Relaxed point defects in InNbO3 (R-3)

Each is one defect in a periodic cell, named by the atoms that it adds and removes. Nearby atoms may have rearranged, and its site needn't be the most stable one. Unless it was free, the lattice is the bulk crystal's, which may come from another functional.

One Nb vacancy (In14Nb13O42), relaxed in r2SCAN+rVV10:
69
Lattice="-2.6367 -7.6115 6.9787 -7.9101 -1.5223 -6.9787 5.2734 -6.0892 -6.9787" pbc="T T T"
In -2.616 -7.721 -11.667
In -0.071 -6.312 -9.482
In -5.315 -6.087 -9.495
In -2.476 -10.667 -9.404
O -3.627 -9.185 -8.281
O -3.515 -5.999 -8.25
O -6.251 -4.428 -8.192
O -3.524 -12.289 -8.05
O 1.947 -6.141 -8.087
O -0.868 -7.792 -8.016
O -0.805 -10.652 -7.855
Nb -5.057 -8.972 -7.225
Nb -2.595 -4.977 -7.058
Nb -5.167 -3.076 -7.093
Nb 2.521 -7.718 -6.952
Nb -5.233 -12.081 -6.895
Nb -0.385 -8.984 -6.781
O -4.301 -13.614 -5.996
O -6.993 -9.032 -5.966
O 3.368 -6.104 -5.951
O -4.29 -4.482 -6.024
O -6.894 -3.218 -6.02
O -1.662 -3.195 -5.954
O -1.564 -12.574 -5.88
O -4.538 -10.588 -5.888
O -7.184 -6.075 -5.937
O 1.005 -4.439 -5.91
O 0.776 -10.69 -5.793
O -4.494 -7.817 -5.784
O 0.923 -7.725 -5.809
O -1.757 -6.009 -5.822
O -1.722 -9.114 -5.513
In -5.31 -5.943 -4.623
In -3.527 -9.216 -4.498
In 0.045 -5.985 -4.539
In 0.047 -9.112 -2.378
In -2.719 -4.569 -2.324
In -5.143 -9.154 -2.136
O -8.541 -9.152 -1.179
O -3.573 -12.09 -1.117
O 1.708 -11.981 -1.13
O -0.933 -10.843 -1.091
O -6.154 -10.736 -1.149
O -3.283 -9.148 -1.061
O -6.169 -7.561 -1.149
O -0.993 -7.41 -1.068
O 1.692 -6.184 -1.133
O -0.751 -4.568 -1.075
O -1.024 -1.716 -1.144
O 1.938 -9.135 -1.043
O -3.608 -6.268 -1.015
O -3.629 -2.981 -0.955
Nb -0.016 -3.018 -0.155
Nb 0.077 -12.233 -0.15
Nb -7.868 -7.619 -0.093
Nb -2.603 -7.638 0.039
Nb -2.685 -10.772 0.061
Nb 0.032 -6.136 0.125
Nb -5.211 -6.01 0.206
O -7.228 -9.219 1.032
O 1.032 -10.854 1.073
O -1.889 -9.179 1.075
O -4.259 -7.518 1.139
O -1.616 -2.841 1.089
O -1.643 -6.258 1.151
In -5.344 -9.281 2.409
In 0.014 -9.226 2.375
In -2.54 -4.462 2.512
In -2.615 -7.62 4.466

F in place of one O atom (FIn12Nb12O35, charge -1), loosely relaxed in r2SCAN+rVV10:
60
Lattice="5.2734 -9.1338 0 -2.6367 -7.6115 6.9787 -7.9101 -1.5223 -6.9787" pbc="T T T"
O -4.298 -7.782 -5.87
O -6.97 -3.198 -5.9
In -2.602 -10.697 -4.467
In -5.308 -6.173 -4.343
In -2.575 -13.893 -2.638
In -5.19 -9.111 -2.622
In -0.008 -9.148 -2.538
In -2.53 -4.532 -2.542
O -6.137 -10.677 -1.265
O -3.629 -2.859 -1.158
O -3.625 -15.383 -1.116
O -5.992 -13.661 -1.056
F -3.582 -12.022 -1.105
O -1.044 -10.815 -1.1
O -8.663 -9.155 -1.15
O -3.308 -9.166 -1.087
O 1.94 -9.135 -1.129
O -0.958 -7.452 -1.126
O -6.256 -7.426 -1.125
O -3.638 -6.246 -1.145
O 1.644 -6.233 -1.137
O -6.003 -4.594 -1.117
O -0.678 -4.574 -1.088
O -1.004 -1.707 -1.134
Nb -0.008 -12.19 -0.171
Nb -7.953 -7.705 -0.168
Nb -2.648 -7.567 -0.187
Nb 2.663 -7.584 -0.164
Nb 0.063 -2.971 -0.06
Nb -5.516 -12.095 0.014
Nb -7.733 -10.759 0.017
Nb 2.638 -10.647 0.113
Nb -0.004 -6.045 0.124
Nb -5.227 -15.162 0.166
Nb -2.612 -10.596 0.229
Nb -5.34 -6.112 0.155
O -7.173 -9.155 1.05
O -4.284 -16.608 1.109
O -1.692 -15.409 1.139
O -4.532 -13.696 1.147
O 0.689 -13.681 1.081
O -1.657 -12.027 1.126
O -4.329 -10.808 1.1
O 0.95 -10.828 1.084
O 3.334 -9.12 1.088
O -4.287 -7.444 1.105
O 1.004 -7.426 1.097
O -1.687 -6.261 1.097
O 0.688 -4.547 1.143
O -1.674 -2.89 1.106
O -1.935 -9.103 1.159
O -7.015 -12.122 1.347
In -5.346 -9.092 2.538
In 0.104 -9.072 2.546
In -2.669 -4.554 2.515
In -2.635 -13.705 2.553
In 0.046 -12.211 4.434
In -2.66 -7.613 4.431
O 1.678 -15.028 5.841
O -0.912 -10.539 5.857

F in place of one O atom (FIn28Nb28O83, charge +1), loosely relaxed in r2SCAN+rVV10:
140
Lattice="10.5468 9.1338 0 -2.6367 13.7007 0 2.6367 7.6115 13.9573" pbc="T T T"
Nb 0.004 3.038 0.192
Nb 2.636 7.608 0.194
Nb 7.909 7.605 0.195
Nb -0.003 12.172 0.191
Nb 5.271 12.173 0.194
Nb 2.636 16.741 0.189
Nb 7.909 16.74 0.2
O 0.994 1.664 1.121
O 0.696 4.583 1.124
O 3.629 6.234 1.122
O 0.95 7.436 1.124
O 6.222 7.434 1.121
O 3.332 9.155 1.12
O 8.605 9.151 1.123
O 0.992 10.803 1.122
O 6.264 10.8 1.124
O -1.689 12.003 1.12
O 3.582 12.008 1.119
O 8.861 12.005 1.124
O 0.695 13.719 1.12
O 5.968 13.719 1.124
O 3.629 15.369 1.122
O 8.902 15.362 1.127
O 0.949 16.57 1.117
O 6.222 16.567 1.127
O 3.332 18.286 1.119
O 8.605 18.286 1.125
O 6.262 19.929 1.124
In 2.644 4.566 2.55
In 2.621 13.701 2.544
In 7.93 13.682 2.529
In 0.002 9.136 2.555
In 5.273 9.124 2.553
In 5.259 18.265 2.552
In 7.912 22.832 2.553
In 5.354 15.031 4.329
In 2.651 10.652 4.412
In 7.918 10.652 4.409
In 0.034 15.221 4.428
In 10.518 15.212 4.406
In 7.911 19.784 4.423
In 2.647 19.769 4.458
O 1.931 6.069 5.866
O 4.316 7.773 5.891
O 1.64 8.985 5.866
O 6.918 8.976 5.87
O 4.587 10.613 5.88
O 6.967 12.337 5.87
O 1.701 12.366 5.856
O 4.3 13.523 5.858
O 9.558 13.53 5.867
O 1.99 15.244 5.9
O 7.22 15.175 5.856
O -0.948 16.915 5.876
F 4.305 16.897 5.871
O 9.573 16.922 5.854
O 1.673 18.12 5.939
O 6.866 18.097 5.883
O 4.59 19.747 5.93
O 9.857 19.778 5.862
O 6.961 21.461 5.889
O 9.556 22.685 5.872
O 7.216 24.315 5.873
Nb 2.626 7.635 6.814
Nb 0.015 12.184 6.793
Nb 5.289 12.154 6.811
Nb 10.541 12.158 6.8
Nb 7.902 16.716 6.792
Nb 5.272 21.342 6.813
Nb 2.494 16.74 7.009
Nb 2.666 13.689 7.145
Nb -0.058 18.32 7.133
Nb 5.267 9.127 7.182
Nb 7.916 13.684 7.168
Nb 5.345 18.332 7.238
Nb 10.528 18.275 7.158
Nb 7.919 22.821 7.173
O 3.301 6.111 8.108
O 0.975 7.768 8.09
O 3.579 8.962 8.11
O 0.69 10.677 8.09
O 5.975 10.667 8.108
O 3.641 12.319 8.095
O 8.909 12.318 8.101
O 0.982 13.529 8.083
O 6.236 13.513 8.102
O 11.483 13.537 8.095
O 3.371 15.233 8.115
O 8.602 15.244 8.088
O 0.936 16.873 8.143
O 6.261 16.869 8.1
O 3.625 18.05 8.09
O 8.846 18.093 8.083
O 3.634 21.464 8.113
O 8.93 21.47 8.108
O 6.227 22.653 8.106
O 8.6 24.369 8.104
O 6 19.819 8.168
In 2.618 10.674 9.556
In 7.917 10.656 9.563
In -0.058 15.125 9.593
In 5.297 15.206 9.564
In 10.533 15.244 9.555
In 2.62 19.819 9.571
In 8.013 19.799 9.596
In 2.63 7.607 11.423
In 5.271 12.17 11.413
In 2.635 16.731 11.429
In 7.908 16.737 11.419
In 5.281 21.302 11.422
In 10.56 21.301 11.437
In 7.912 25.877 11.419
O 4.278 10.499 12.848
O 7.214 12.149 12.848
O 9.596 13.866 12.849
O 4.277 19.634 12.847
O 1.941 21.282 12.848
O 4.325 22.997 12.849
O 6.919 24.202 12.848
O 1.941 12.149 12.855
O 4.322 13.866 12.853
O 1.643 15.067 12.856
O 6.916 15.07 12.85
O 4.573 16.717 12.852
O 9.849 16.716 12.854
O 1.685 18.428 12.852
O 6.958 18.436 12.851
O 12.231 18.432 12.854
O 9.556 19.637 12.855
O 7.216 21.283 12.851
O 9.599 22.996 12.858
O 9.852 25.845 12.854
O 9.552 28.766 12.852
Nb 2.64 13.696 13.784
Nb 7.909 13.695 13.776
Nb 5.272 18.264 13.778
Nb 10.545 18.259 13.783
Nb 2.637 22.827 13.776
Nb 7.909 22.83 13.78
Nb 10.545 27.393 13.781

F in place of one O atom (FIn28Nb28O83, atomic moments summing to 0.9 μB), loosely relaxed in r2SCAN+rVV10:
140
Lattice="10.5468 9.1338 0 -2.6367 13.7007 0 2.6367 7.6115 13.9573" pbc="T T T"
Nb 0.003 3.029 0.186
Nb 2.639 7.597 0.186
Nb 7.909 7.594 0.194
Nb -0.001 12.159 0.184
Nb 5.273 12.159 0.186
Nb 2.637 16.729 0.18
Nb 7.909 16.726 0.191
O 0.996 1.656 1.115
O 0.697 4.573 1.118
O 3.63 6.221 1.112
O 0.954 7.425 1.117
O 6.22 7.427 1.112
O 3.332 9.142 1.114
O 8.608 9.14 1.12
O 0.993 10.789 1.113
O 6.268 10.792 1.12
O -1.685 11.989 1.117
O 3.585 11.993 1.112
O 8.863 11.996 1.117
O 0.698 13.706 1.112
O 5.966 13.707 1.116
O 3.628 15.357 1.112
O 8.903 15.352 1.12
O 0.951 16.558 1.108
O 6.221 16.557 1.116
O 3.332 18.273 1.111
O 8.604 18.272 1.12
O 6.263 19.918 1.121
In 2.643 4.557 2.547
In 2.628 13.687 2.545
In 7.923 13.676 2.534
In 0.001 9.122 2.555
In 5.27 9.124 2.57
In 5.258 18.248 2.552
In 7.918 22.825 2.556
In 2.623 10.637 4.435
In 7.968 10.66 4.439
In 5.331 15.066 4.363
In 0.043 15.196 4.428
In 10.521 15.214 4.423
In 2.662 19.793 4.422
In 7.914 19.776 4.444
O 1.729 18.198 5.83
O 1.887 6.077 5.857
O 4.298 7.781 5.866
O 1.632 8.985 5.873
O 6.913 8.972 5.856
O 4.566 10.615 5.868
O 6.952 12.333 5.855
O 1.687 12.367 5.858
O 4.29 13.533 5.856
O 9.549 13.515 5.85
O 7.21 15.184 5.853
O 1.944 15.255 5.922
O -0.911 16.875 5.859
F 4.333 16.867 5.895
O 9.571 16.922 5.856
O 6.868 18.092 5.882
O 4.595 19.742 5.908
O 9.854 19.777 5.869
O 6.955 21.467 5.876
O 9.555 22.689 5.865
O 7.229 24.335 5.886
Nb 2.608 7.585 6.809
Nb 0.013 12.192 6.801
Nb 5.271 12.153 6.807
Nb 10.582 12.208 6.847
Nb 7.904 16.72 6.804
Nb 5.267 21.336 6.801
Nb 2.443 16.775 7.017
Nb 7.911 13.676 7.141
Nb 0.068 18.244 7.05
Nb 5.242 9.115 7.16
Nb 2.662 13.72 7.155
Nb 5.321 18.322 7.228
Nb 10.54 18.275 7.158
Nb 7.909 22.852 7.153
O 11.482 13.547 8.042
O 3.337 6.091 8.063
O 0.975 7.764 8.099
O 3.576 8.949 8.107
O 0.686 10.68 8.099
O 5.965 10.66 8.088
O 3.631 12.317 8.087
O 8.901 12.319 8.096
O 0.97 13.533 8.092
O 6.232 13.508 8.09
O 3.381 15.223 8.118
O 8.601 15.231 8.076
O 6.258 16.881 8.108
O 3.597 18.081 8.085
O 8.846 18.096 8.082
O 3.621 21.456 8.092
O 8.913 21.483 8.095
O 6.218 22.654 8.094
O 8.605 24.374 8.118
O 5.987 19.815 8.151
O 0.912 16.832 8.257
In 2.626 10.666 9.535
In 7.9 10.652 9.533
In 5.292 15.188 9.543
In 10.586 15.158 9.489
In 2.572 19.833 9.54
In -0.059 15.139 9.601
In 8.004 19.813 9.558
In 2.616 7.593 11.41
In 5.274 12.16 11.402
In 2.641 16.726 11.411
In 7.924 16.721 11.396
In 5.276 21.289 11.404
In 10.566 21.287 11.407
In 7.918 25.861 11.401
O 4.28 10.488 12.843
O 1.945 12.139 12.848
O 7.216 12.138 12.84
O 4.323 13.854 12.847
O 9.6 13.854 12.848
O 6.918 15.056 12.842
O 4.579 16.704 12.844
O 9.856 16.703 12.849
O 1.684 18.418 12.848
O 6.96 18.423 12.844
O 12.232 18.422 12.85
O 4.278 19.62 12.839
O 9.556 19.621 12.847
O 1.939 21.27 12.844
O 7.216 21.27 12.842
O 4.323 22.985 12.841
O 6.918 24.186 12.839
O 9.854 25.835 12.848
O 1.644 15.057 12.851
O 9.6 22.981 12.853
O 9.555 28.756 12.852
Nb 2.641 13.685 13.779
Nb 7.912 13.685 13.769
Nb 10.546 18.248 13.779
Nb 5.275 18.25 13.771
Nb 2.637 22.815 13.769
Nb 7.91 22.815 13.77
Nb 10.546 27.381 13.779

F in place of one O atom (FIn12Nb12O35, charge +1), loosely relaxed in HSE06:
60
Lattice="5.2734 -9.1338 0 -2.6367 -7.6115 6.9787 -7.9101 -1.5223 -6.9787" pbc="T T T"
O -4.276 -7.797 -5.896
O -6.963 -3.217 -5.898
In -2.671 -10.639 -4.433
In -5.322 -6.21 -4.411
In -2.564 -13.862 -2.652
In -0.004 -9.131 -2.567
In -2.632 -4.551 -2.578
In -5.234 -9.171 -2.518
O -3.623 -15.415 -1.126
O -5.918 -13.674 -1.067
F -3.624 -12.008 -1.114
O -6.248 -10.829 -1.053
O -1.059 -10.833 -1.103
O -8.596 -9.147 -1.118
O 1.969 -9.137 -1.132
O -6.237 -7.421 -1.099
O -0.962 -7.445 -1.101
O -3.636 -6.267 -1.129
O 1.632 -6.261 -1.128
O -5.955 -4.597 -1.12
O -0.691 -4.6 -1.117
O -3.631 -2.839 -1.145
O -1.016 -1.715 -1.147
O -3.309 -9.166 -1.043
Nb -0.007 -12.185 -0.198
Nb -2.635 -7.571 -0.177
Nb 2.655 -7.602 -0.204
Nb -0.028 -3.059 -0.198
Nb -7.888 -7.596 -0.138
Nb -5.424 -12.177 0.036
Nb -5.248 -15.222 0.139
Nb -7.99 -10.604 0.093
Nb 2.628 -10.643 0.143
Nb -2.568 -10.581 0.247
Nb -5.273 -6.082 0.171
Nb 0.016 -6.096 0.165
O -4.256 -16.565 1.109
O -1.661 -15.413 1.119
O -4.55 -13.692 1.111
O 0.687 -13.668 1.077
O -6.968 -12.031 1.14
O -1.626 -12.016 1.113
O -4.276 -10.884 1.094
O 0.963 -10.833 1.074
O -7.242 -9.13 1.089
O 3.317 -9.111 1.072
O -4.259 -7.412 1.113
O 1.038 -7.415 1.11
O -1.663 -6.28 1.098
O 0.67 -4.546 1.09
O -1.642 -2.865 1.081
O -1.927 -9.104 1.171
In -2.645 -4.54 2.53
In -2.627 -13.672 2.578
In -5.314 -9.085 2.575
In 0.119 -9.116 2.591
In 0.05 -12.182 4.414
In -2.647 -7.614 4.382
O 1.683 -15.012 5.837
O -0.975 -10.47 5.851

F in place of one O atom (FIn12Nb12O35, atomic moments summing to 0.9 μB), loosely relaxed in HSE06:
60
Lattice="5.2734 -9.1338 0 -2.6367 -7.6115 6.9787 -7.9101 -1.5223 -6.9787" pbc="T T T"
O -4.278 -7.798 -5.883
O -6.97 -3.207 -5.923
In -2.624 -10.689 -4.468
In -5.315 -6.192 -4.373
In -2.578 -13.88 -2.633
In -5.203 -9.151 -2.573
In -2.546 -4.53 -2.555
In -0.012 -9.135 -2.549
O -6.195 -10.764 -1.159
O -3.637 -15.411 -1.124
F -3.59 -12.034 -1.083
O -1.055 -10.833 -1.095
O -3.298 -9.166 -1.06
O -8.642 -9.148 -1.118
O 1.961 -9.128 -1.126
O -6.262 -7.417 -1.109
O -0.97 -7.434 -1.116
O -3.645 -6.268 -1.14
O 1.632 -6.248 -1.132
O -5.981 -4.593 -1.11
O -0.669 -4.578 -1.093
O -3.642 -2.839 -1.15
O -1.021 -1.726 -1.139
O -5.949 -13.66 -1.047
Nb -0.007 -12.19 -0.18
Nb -7.931 -7.664 -0.159
Nb -2.648 -7.563 -0.184
Nb 2.649 -7.584 -0.172
Nb 0.018 -2.992 -0.098
Nb -5.459 -12.148 0.04
Nb -7.834 -10.703 0.042
Nb -5.237 -15.2 0.147
Nb 2.626 -10.636 0.118
Nb -0.002 -6.052 0.126
Nb -2.582 -10.584 0.241
Nb -5.317 -6.098 0.156
O -4.261 -16.577 1.107
O -1.667 -15.423 1.128
O -4.536 -13.704 1.117
O 0.675 -13.676 1.071
O -1.633 -12.003 1.125
O -4.297 -10.855 1.087
O 0.961 -10.835 1.072
O -7.213 -9.153 1.052
O 3.315 -9.113 1.071
O -4.272 -7.417 1.102
O 1.023 -7.399 1.096
O -1.671 -6.273 1.085
O 0.665 -4.539 1.119
O -1.66 -2.857 1.097
O -1.939 -9.098 1.16
O -6.993 -12.084 1.251
In -2.665 -4.548 2.517
In -2.631 -13.703 2.559
In -5.341 -9.061 2.56
In 0.112 -9.071 2.559
In 0.033 -12.2 4.416
In -2.658 -7.61 4.414
O 1.665 -15.004 5.843
O -0.944 -10.497 5.863

F in place of one O atom (FIn12Nb12O35, charge -1), loosely relaxed in HSE06:
60
Lattice="5.2734 -9.1338 0 -2.6367 -7.6115 6.9787 -7.9101 -1.5223 -6.9787" pbc="T T T"
O -4.281 -7.802 -5.879
O -6.977 -3.217 -5.907
In -2.596 -10.702 -4.474
In -5.291 -6.155 -4.356
In -2.572 -13.906 -2.631
In -5.192 -9.138 -2.61
In -0.003 -9.138 -2.537
In -2.517 -4.524 -2.54
O -6.147 -10.692 -1.251
O -3.639 -15.4 -1.111
F -3.582 -12.007 -1.097
O -1.045 -10.83 -1.09
O -3.287 -9.161 -1.076
O -8.643 -9.144 -1.148
O 1.959 -9.133 -1.117
O -6.275 -7.406 -1.114
O -0.973 -7.432 -1.119
O -3.644 -6.268 -1.136
O 1.636 -6.253 -1.129
O -5.987 -4.588 -1.106
O -0.66 -4.575 -1.081
O -3.645 -2.841 -1.148
O -1.014 -1.727 -1.124
O -5.982 -13.663 -1.04
Nb -0.008 -12.189 -0.168
Nb -7.954 -7.705 -0.166
Nb -2.65 -7.564 -0.182
Nb 2.662 -7.584 -0.161
Nb 0.057 -2.968 -0.056
Nb -5.511 -12.1 0.016
Nb -7.737 -10.764 0.014
Nb 2.636 -10.646 0.113
Nb -0.003 -6.041 0.119
Nb -5.228 -15.164 0.16
Nb -2.605 -10.591 0.229
Nb -5.339 -6.11 0.151
O -7.191 -9.159 1.035
O -4.271 -16.592 1.099
O -1.673 -15.424 1.133
O -4.55 -13.713 1.146
O 0.67 -13.682 1.071
O -1.646 -12.004 1.123
O -4.314 -10.822 1.082
O 0.965 -10.844 1.079
O 3.316 -9.124 1.077
O -4.281 -7.423 1.097
O 1.013 -7.403 1.091
O -1.671 -6.277 1.087
O 0.669 -4.544 1.133
O -1.669 -2.869 1.102
O -1.95 -9.104 1.152
O -7.006 -12.109 1.334
In -2.643 -13.707 2.548
In -5.363 -9.092 2.531
In 0.107 -9.063 2.547
In -2.676 -4.556 2.512
In 0.046 -12.208 4.439
In -2.654 -7.616 4.432
O 1.66 -15.014 5.844
O -0.929 -10.526 5.867

One O vacancy (In12Nb12O35, charge +2), loosely relaxed in r2SCAN+rVV10:
59
Lattice="5.2734 -9.1338 0 -2.6367 -7.6115 6.9787 -7.9101 -1.5223 -6.9787" pbc="T T T"
O -4.283 -7.783 -5.898
O -7.031 -3.186 -5.902
In -2.732 -10.651 -4.435
In -5.466 -6.371 -4.388
In -7.833 -4.817 -2.681
In -0.067 -9.119 -2.585
In -2.61 -4.547 -2.608
In -5.236 -9.229 -2.433
O 1.941 -9.104 -1.192
O -3.636 -6.271 -1.18
O 1.641 -6.201 -1.163
O -5.973 -4.631 -1.152
O -0.721 -4.595 -1.161
O -3.633 -2.844 -1.218
O -1.021 -1.689 -1.204
O -3.596 -15.43 -1.129
O -1.102 -10.851 -1.117
O -8.607 -9.145 -1.129
O -6.218 -7.468 -1.08
O -0.949 -7.465 -1.128
O -5.884 -13.633 -1.03
O -3.278 -9.206 -0.991
O -6.245 -10.881 -0.93
Nb 0.015 -12.223 -0.222
Nb 2.643 -7.572 -0.23
Nb -2.635 -7.544 -0.174
Nb -0.06 -3.043 -0.211
Nb -7.873 -7.603 -0.064
Nb -5.234 -15.253 0.105
Nb -8.043 -10.586 0.065
Nb 2.613 -10.613 0.074
Nb -5.267 -6.095 0.137
Nb 0.01 -6.077 0.113
Nb -5.562 -12.245 0.288
Nb -2.435 -10.519 0.328
O -4.187 -11.012 0.929
O 0.743 -13.664 1.044
O 0.937 -10.795 1.018
O 3.317 -9.094 1.039
O -1.683 -2.866 1.044
O -4.273 -16.599 1.133
O -1.583 -12.062 1.131
O -7.252 -9.139 1.135
O -4.247 -7.414 1.123
O 1.043 -7.398 1.094
O -1.685 -6.239 1.076
O 0.638 -4.53 1.09
O -1.649 -15.406 1.154
O -4.499 -13.734 1.151
O -7.122 -12.094 1.299
O -1.838 -9.042 1.265
In -2.628 -4.513 2.49
In -2.579 -13.679 2.599
In 0.258 -9.093 2.606
In -5.401 -8.928 2.656
In 0.124 -12.134 4.423
In -2.62 -7.577 4.35
O 1.695 -14.989 5.795
O -0.965 -10.491 5.85

One O vacancy (In12Nb12O35), loosely relaxed in r2SCAN+rVV10:
59
Lattice="5.2734 -9.1338 0 -2.6367 -7.6115 6.9787 -7.9101 -1.5223 -6.9787" pbc="T T T"
O -4.306 -7.753 -5.914
O -6.941 -3.203 -5.859
In -2.659 -10.609 -4.477
In -5.315 -6.123 -4.395
In -0.051 -9.142 -2.584
In -2.601 -4.658 -2.563
In -5.245 -9.18 -2.532
In -2.872 -13.43 -2.259
O -3.626 -15.405 -1.183
O -1.092 -10.887 -1.162
O 1.935 -9.14 -1.156
O -5.967 -4.618 -1.193
O -3.588 -2.87 -1.181
O -5.846 -13.66 -1.129
O -6.195 -10.824 -1.082
O -8.577 -9.189 -1.127
O -3.337 -9.219 -1.112
O -6.212 -7.473 -1.143
O -0.958 -7.483 -1.079
O -3.637 -6.321 -1.139
O 1.616 -6.227 -1.129
O -0.692 -4.59 -1.104
O -0.974 -1.682 -1.139
Nb 0.006 -12.216 -0.259
Nb -7.903 -7.618 -0.203
Nb 2.622 -7.596 -0.212
Nb 0.016 -3.043 -0.175
Nb -2.645 -7.683 -0.141
Nb -5.231 -12.122 -0.023
Nb -5.27 -15.208 0.106
Nb 2.626 -10.647 0.126
Nb -5.26 -6.114 0.128
Nb -2.659 -10.72 0.207
Nb -7.888 -10.643 0.195
Nb -0.023 -6.091 0.185
O 0.717 -13.679 1.037
O -1.669 -12.137 1.046
O 0.927 -10.821 1.037
O -4.283 -16.593 1.063
O -1.69 -15.379 1.056
O -4.494 -13.699 1.085
O -7.194 -9.077 1.102
O 3.325 -9.103 1.067
O -4.308 -7.459 1.125
O 1.011 -7.444 1.116
O -1.706 -6.261 1.115
O 0.668 -4.544 1.135
O -1.649 -2.865 1.093
O -6.834 -11.901 1.241
O -2.071 -9.118 1.193
O -4.288 -10.847 1.298
In -2.61 -13.74 2.54
In 0.014 -9.143 2.538
In -2.636 -4.526 2.508
In -5.268 -9.126 2.574
In -2.62 -7.62 4.403
In 0.096 -12.16 4.455
O 1.667 -15.021 5.813
O -0.906 -10.523 5.911

One O vacancy (In12Nb12O35, charge -2), loosely relaxed in r2SCAN+rVV10:
59
Lattice="5.2734 -9.1338 0 -2.6367 -7.6115 6.9787 -7.9101 -1.5223 -6.9787" pbc="T T T"
O -4.256 -7.754 -5.893
O -6.93 -3.164 -5.914
In -2.667 -10.663 -4.513
In -5.303 -6.16 -4.403
In -5.338 -9.163 -2.627
In -0.049 -9.251 -2.538
In -2.587 -4.559 -2.534
In -2.871 -13.172 -2.092
O -3.522 -9.183 -1.291
O -3.587 -15.39 -1.182
O -6.166 -10.848 -1.158
O -6.267 -7.45 -1.191
O -3.563 -6.253 -1.176
O -3.647 -2.877 -1.157
O -0.943 -1.735 -1.162
O -5.924 -13.619 -1.064
O -1.057 -10.859 -1.088
O -8.575 -9.123 -1.129
O 1.918 -9.1 -1.136
O -0.984 -7.592 -1.091
O 1.642 -6.272 -1.083
O -0.696 -4.579 -1.087
O -6.012 -4.53 -1.132
Nb -5.21 -6.088 -0.259
Nb -5.249 -15.238 -0.213
Nb -7.819 -10.681 -0.169
Nb 2.644 -10.656 -0.222
Nb -0.137 -6.153 -0.068
Nb -2.696 -10.516 -0.004
Nb -2.697 -7.886 0.051
Nb -7.875 -7.606 0.102
Nb 2.602 -7.571 0.122
Nb -5.179 -12.162 0.245
Nb -0.054 -12.167 0.175
Nb 0.028 -3.063 0.164
O -4.405 -13.726 1.043
O 0.743 -13.736 1.038
O 3.373 -9.147 1.028
O -4.359 -7.502 1.019
O -4.306 -16.569 1.062
O -1.625 -15.366 1.057
O 1.005 -10.793 1.08
O -7.162 -9.123 1.07
O 0.958 -7.459 1.142
O -1.671 -6.28 1.099
O 0.688 -4.602 1.14
O -1.678 -2.865 1.083
O -1.662 -12.069 1.174
O -6.907 -11.849 1.178
O -4.284 -10.745 1.275
O -1.885 -9.182 1.358
In -2.559 -13.762 2.532
In -5.303 -9.037 2.533
In -2.639 -4.613 2.463
In 0.03 -9.206 2.602
In -2.562 -7.641 4.405
In -0.002 -12.229 4.484
O 1.631 -15.029 5.801
O -0.943 -10.56 5.896

One O vacancy (In12Nb12O35, charge -4), loosely relaxed in r2SCAN+rVV10:
59
Lattice="5.2734 -9.1338 0 -2.6367 -7.6115 6.9787 -7.9101 -1.5223 -6.9787" pbc="T T T"
O -6.907 -3.192 -5.909
O -4.325 -7.619 -5.691
In -2.653 -10.703 -4.553
In -5.281 -6.019 -4.395
In -5.316 -9.182 -2.637
In -0.056 -9.22 -2.497
In -2.552 -4.59 -2.462
In -2.859 -13.282 -2.035
O -3.477 -9.177 -1.321
O -3.587 -15.374 -1.203
O -6.194 -10.867 -1.166
O -8.591 -9.139 -1.157
O -6.254 -7.459 -1.214
O -3.583 -6.253 -1.157
O -0.961 -1.745 -1.177
O -6.022 -13.658 -1.075
O -1.026 -10.87 -1.08
O 1.874 -9.128 -1.137
O -0.974 -7.572 -1.052
O 1.681 -6.224 -1.061
O -0.674 -4.604 -1.056
O -6.022 -4.544 -1.097
O -3.628 -2.906 -1.111
Nb 2.628 -10.598 -0.193
Nb -5.23 -6.125 -0.208
Nb -5.457 -15.273 -0.109
Nb -7.811 -10.65 -0.065
Nb -7.988 -7.536 -0.061
Nb -2.709 -10.545 -0.002
Nb -2.672 -7.888 0.036
Nb 2.798 -7.476 -0.006
Nb -5.145 -12.175 0.125
Nb -0.056 -6.22 0.116
Nb 0.008 -3.102 0.075
Nb -0.038 -12.174 0.177
O -4.357 -16.601 1.035
O -1.647 -15.404 1.036
O -4.381 -13.686 0.992
O -7.185 -9.091 1.025
O 3.416 -9.12 0.999
O -4.353 -7.521 1.028
O 0.729 -13.752 1.07
O 1.019 -10.81 1.112
O -1.691 -6.256 1.133
O -1.643 -2.837 1.095
O -1.655 -12.075 1.179
O -6.858 -11.853 1.194
O -4.312 -10.699 1.229
O 0.957 -7.471 1.157
O 0.691 -4.588 1.177
O -1.839 -9.181 1.322
In -2.591 -13.799 2.486
In -5.375 -9.06 2.483
In -2.615 -4.531 2.463
In 0.065 -9.168 2.59
In -2.597 -7.704 4.37
In -0.041 -12.161 4.496
O 1.72 -15.179 5.637
O -0.947 -10.537 5.896
